Relaxed crystal structures

(SCl3)(SO3Cl) (P3), relaxed in r2SCAN+D4:
{"group": "P3", "cell": {"a": 6.259, "c": 6.774}, "sites": [["S", "1a", 0, 0, 0.65], ["Cl", "3d", 0.7735, 0.6826, 0.7866], ["S", "1b", "1/3", "2/3", 0.4144], ["O", "3d", 0.313, 0.4317, 0.4621], ["Cl", "1b", "1/3", "2/3", 0.1025]]}

N2S3O5 (Cm), relaxed in r2SCAN+D4:
{"group": "Cm", "cell": {"a": 10.284, "b": 7.769, "c": 4.979, "beta": 123.52}, "sites": [["S", "2a", 0.5, 0, 0.3], ["N", "4b", 0.4153, 0.1703, 0.2673], ["S", "4b", 0.247, 0.1844, 0.2268], ["O", "2a", 0.1644, 0, 0.0574], ["O", "4b", 0.1534, 0.3075, -0.0138], ["O", "4b", 0.2718, 0.1929, 0.5369]]}

(SCl3)(SO3Cl) (P-3), relaxed in r2SCAN+D4:
{"group": "P-3", "cell": {"a": 7.341, "c": 9.442}, "sites": [["S", "2d", "1/3", "2/3", 0.1934], ["Cl", "6g", 0.241, 0.8513, 0.2826], ["S", "2d", "2/3", "1/3", 0.1478], ["O", "6g", 0.4693, 0.3225, 0.1154], ["Cl", "2d", "2/3", "1/3", 0.3784]]}

(SCl3)(SO3Cl) (P3m1), relaxed in r2SCAN+D4:
{"group": "P3m1", "cell": {"a": 6.768, "c": 5.395}, "sites": [["S", "1a", 0, 0, 0], ["S", "1b", "1/3", "2/3", 0.2109], ["Cl", "1a", 0, 0, 0.3919], ["Cl", "3d", 0.4844, 0.5156, 0.3778], ["O", "3d", 0.1206, 0.8794, 0.9408]]}

(SBr3)(SO3Cl) (P3), relaxed in r2SCAN+D4:
{"group": "P3", "cell": {"a": 6.559, "c": 6.874}, "sites": [["S", "1a", 0, 0, 0.65], ["Br", "3d", 0.7547, 0.6673, 0.7892], ["S", "1b", "1/3", "2/3", 0.4164], ["O", "3d", 0.3131, 0.442, 0.4623], ["Cl", "1b", "1/3", "2/3", 0.1067]]}

(SCl3)(SO3Cl) (P-1), relaxed in r2SCAN+D4:
{"group": "P-1", "cell": {"a": 5.617, "b": 7.836, "c": 8.712, "alpha": 86.23, "beta": 78.71, "gamma": 88.86}, "sites": [["S", "2i", 0.9333, 0.7867, 0.7863], ["Cl", "2i", 0.1613, 0.6874, 0.9162], ["Cl", "2i", 0.7405, 0.5824, 0.7529], ["Cl", "2i", 1.1439, 0.8178, 0.5729], ["S", "2i", 0.3669, 0.1429, 0.8067], ["O", "2i", 0.1251, 0.0729, 0.8299], ["O", "2i", 0.5608, 0.0414, 0.7232], ["O", "2i", 0.4179, 0.2245, 0.9413], ["Cl", "2i", 0.3467, 0.3558, 0.6439]]}

(SBr3)(SO3Cl) (P-1), relaxed in r2SCAN+D4:
{"group": "P-1", "cell": {"a": 5.729, "b": 9.058, "c": 8.725, "alpha": 88.16, "beta": 81.14, "gamma": 98.73}, "sites": [["S", "2i", 0.9795, 0.7878, 0.763], ["Br", "2i", 0.2445, 0.7469, 0.9071], ["Br", "2i", 0.7686, 0.5699, 0.7339], ["Br", "2i", 0.1942, 0.8369, 0.5316], ["S", "2i", 0.3466, 0.1722, 0.817], ["O", "2i", 0.1159, 0.0836, 0.8172], ["O", "2i", 0.5533, 0.1086, 0.7504], ["O", "2i", 0.3736, 0.2489, 0.9588], ["Cl", "2i", 0.3433, 0.3546, 0.6565]]}

(SBr3)(SO3Cl) (P-1), relaxed in PBE+D3:
{"group": "P-1", "cell": {"a": 5.737, "b": 9.267, "c": 8.797, "alpha": 88.53, "beta": 81.48, "gamma": 99.55}, "sites": [["S", "2i", 0.9785, 0.7875, 0.7565], ["Br", "2i", 0.245, 0.7495, 0.9018], ["Br", "2i", 0.7556, 0.572, 0.7276], ["Br", "2i", 0.1934, 0.8357, 0.5259], ["S", "2i", 0.3479, 0.1697, 0.82], ["O", "2i", 0.113, 0.0853, 0.8144], ["O", "2i", 0.5548, 0.108, 0.7518], ["O", "2i", 0.3755, 0.241, 0.9653], ["Cl", "2i", 0.3526, 0.3568, 0.6652]]}

(SBr3)(SO3Br) (P-1), relaxed in r2SCAN+D4:
{"group": "P-1", "cell": {"a": 5.726, "b": 9.571, "c": 8.972, "alpha": 88.91, "beta": 79.92, "gamma": 100.52}, "sites": [["S", "2i", 0.9665, 0.7938, 0.7647], ["Br", "2i", 0.2264, 0.757, 0.9045], ["Br", "2i", 0.7391, 0.5832, 0.7355], ["Br", "2i", 0.1861, 0.8401, 0.538], ["S", "2i", 0.3596, 0.1655, 0.8233], ["O", "2i", 0.1254, 0.081, 0.8212], ["O", "2i", 0.5673, 0.1121, 0.7484], ["O", "2i", 0.3888, 0.2333, 0.9642], ["Br", "2i", 0.3518, 0.3625, 0.6654]]}

(SBr3)(SO3Cl) (P-1), relaxed in r2SCAN+D4:
{"group": "P-1", "cell": {"a": 5.776, "b": 9.576, "c": 8.886, "alpha": 93.77, "beta": 77, "gamma": 103.51}, "sites": [["S", "2i", 0.9448, 0.7852, 0.7742], ["Br", "2i", 0.2017, 0.7419, 0.9005], ["Br", "2i", 0.7216, 0.5685, 0.7207], ["Cl", "2i", 0.1487, 0.8432, 0.5643], ["S", "2i", 0.3959, 0.1627, 0.8286], ["O", "2i", 0.156, 0.0708, 0.8513], ["O", "2i", 0.5983, 0.1042, 0.7484], ["O", "2i", 0.4403, 0.2605, 0.9569], ["Br", "2i", 0.3652, 0.3252, 0.6484]]}

(SBr2Cl)(SO3Cl) (P-1), relaxed in r2SCAN+D4:
{"group": "P-1", "cell": {"a": 5.734, "b": 9.094, "c": 8.559, "alpha": 90.8, "beta": 79.5, "gamma": 100.27}, "sites": [["S", "2i", 0.9687, 0.7843, 0.7665], ["Br", "2i", 0.2377, 0.742, 0.9023], ["Br", "2i", 0.7646, 0.5632, 0.7233], ["Cl", "2i", 0.1629, 0.8399, 0.5493], ["S", "2i", 0.3617, 0.1648, 0.8207], ["O", "2i", 0.1245, 0.0763, 0.832], ["O", "2i", 0.564, 0.0959, 0.7548], ["O", "2i", 0.3933, 0.2584, 0.958], ["Cl", "2i", 0.3623, 0.3298, 0.644]]}

(SBr3)(SO3Cl) (P-1), relaxed in r2SCAN+D4:
{"group": "P-1", "cell": {"a": 5.839, "b": 8.459, "c": 8.93, "alpha": 86.02, "beta": 78.77, "gamma": 89.94}, "sites": [["S", "2i", 0.9062, 0.7856, 0.7911], ["Cl", "2i", 0.0972, 0.6916, 0.9351], ["Br", "2i", 0.6751, 0.5838, 0.7497], ["Br", "2i", 0.1461, 0.8145, 0.571], ["S", "2i", 0.4125, 0.1272, 0.8214], ["O", "2i", 0.1862, 0.0536, 0.8414], ["O", "2i", 0.6006, 0.0606, 0.7157], ["O", "2i", 0.4728, 0.1906, 0.9548], ["Br", "2i", 0.3451, 0.3683, 0.6772]]}

(SBr2Cl)(SO3Cl) (P-1), relaxed in r2SCAN+D4:
{"group": "P-1", "cell": {"a": 5.769, "b": 8.254, "c": 8.753, "alpha": 84.46, "beta": 80.07, "gamma": 89.47}, "sites": [["S", "2i", 0.9276, 0.7863, 0.7818], ["Cl", "2i", 0.1262, 0.6923, 0.932], ["Br", "2i", 0.7007, 0.5831, 0.7459], ["Br", "2i", 0.1675, 0.8149, 0.5588], ["S", "2i", 0.3837, 0.1413, 0.8162], ["O", "2i", 0.1552, 0.0686, 0.8278], ["O", "2i", 0.5769, 0.0677, 0.7194], ["O", "2i", 0.4364, 0.1999, 0.9567], ["Cl", "2i", 0.3416, 0.37, 0.6752]]}

(SBr2Cl)(SO3Cl) (P1), relaxed in r2SCAN+D4:
{"group": "P1", "cell": {"a": 6.403, "b": 6.157, "c": 6.201, "alpha": 80.04, "beta": 83.9, "gamma": 68.82}, "sites": [["S", "1a", 0, 0, 0], ["Br", "1a", 0.061, 0.3396, 0.8544], ["Br", "1a", 0.7498, 0.0165, 0.7593], ["O", "1a", -0.1141, 0.0293, 0.2123], ["S", "1a", 0.5283, 0.6652, 0.3473], ["O", "1a", 0.4236, 0.8917, 0.2263], ["O", "1a", 0.7643, 0.5504, 0.3443], ["Cl", "1a", 0.415, 0.6828, 0.6647], ["Cl", "1a", 0.3875, 0.4464, 0.2668]]}

(SBr2Cl)(SO3Cl) (P-1), relaxed in r2SCAN+D4:
{"group": "P-1", "cell": {"a": 10.384, "b": 5.733, "c": 7.44, "alpha": 91.71, "beta": 80.86, "gamma": 90.22}, "sites": [["S", "2i", 0.9069, 0.8739, 0.7915], ["Br", "2i", 0.9388, 0.2423, 0.6815], ["Br", "2i", 0.723, 0.7766, 0.6721], ["O", "2i", 0.8694, 0.8942, -0.0136], ["S", "2i", 0.6866, 0.4311, 0.2029], ["O", "2i", 0.6261, 0.6543, 0.227], ["O", "2i", 0.8242, 0.4025, 0.169], ["Cl", "2i", 0.6166, 0.2415, 0.4225], ["Cl", "2i", 0.6108, 0.2531, 0.0062]]}
